Relaxed crystal structures

Gd3Ni6Ga2 (Im-3m), relaxed in r2SCAN:
{"group": "Im-3m", "cell": {"a": 8.884}, "sites": [["Gd", "12e", 0.2927, 0, 0], ["Ni", "24h", 0, 0.3348, 0.3348], ["Ga", "8c", 0.25, 0.25, 0.25]]}

La3Pd6Al2 (Im-3m), relaxed in r2SCAN:
{"group": "Im-3m", "cell": {"a": 9.677}, "sites": [["La", "12e", 0.2957, 0, 0], ["Pd", "24h", 0, 0.3257, 0.3257], ["Al", "8c", 0.25, 0.25, 0.25]]}

La3Ni6Al2 (Im-3m), relaxed in r2SCAN:
{"group": "Im-3m", "cell": {"a": 9.146}, "sites": [["La", "12e", 0.2954, 0, 0], ["Ni", "24h", 0, 0.3318, 0.3318], ["Al", "8c", 0.25, 0.25, 0.25]]}

Gd3Pd6Ga2 (Im-3m), relaxed in r2SCAN:
{"group": "Im-3m", "cell": {"a": 9.46}, "sites": [["Gd", "12e", 0.2953, 0, 0], ["Pd", "24h", 0, 0.3285, 0.3285], ["Ga", "8c", 0.25, 0.25, 0.25]]}

La3Ni6Ga2 (Im-3m), relaxed in r2SCAN:
{"group": "Im-3m", "cell": {"a": 9.081}, "sites": [["La", "12e", 0.2909, 0, 0], ["Ni", "24h", 0, 0.3364, 0.3364], ["Ga", "8c", 0.25, 0.25, 0.25]]}

Gd3Ni6Al2 (Im-3m), relaxed in r2SCAN:
{"group": "Im-3m", "cell": {"a": 8.914}, "sites": [["Gd", "12e", 0.2938, 0, 0], ["Ni", "24h", 0, 0.3329, 0.3329], ["Al", "8c", 0.25, 0.25, 0.25]]}

Gd3Ni6In2 (Im-3m), relaxed in r2SCAN:
{"group": "Im-3m", "cell": {"a": 9.146}, "sites": [["Gd", "12e", 0.2961, 0, 0], ["Ni", "24h", 0, 0.3442, 0.3442], ["In", "8c", 0.25, 0.25, 0.25]]}

Gd3Pd6Al2 (Im-3m), relaxed in r2SCAN:
{"group": "Im-3m", "cell": {"a": 9.468}, "sites": [["Gd", "12e", 0.2951, 0, 0], ["Pd", "24h", 0, 0.3254, 0.3254], ["Al", "8c", 0.25, 0.25, 0.25]]}
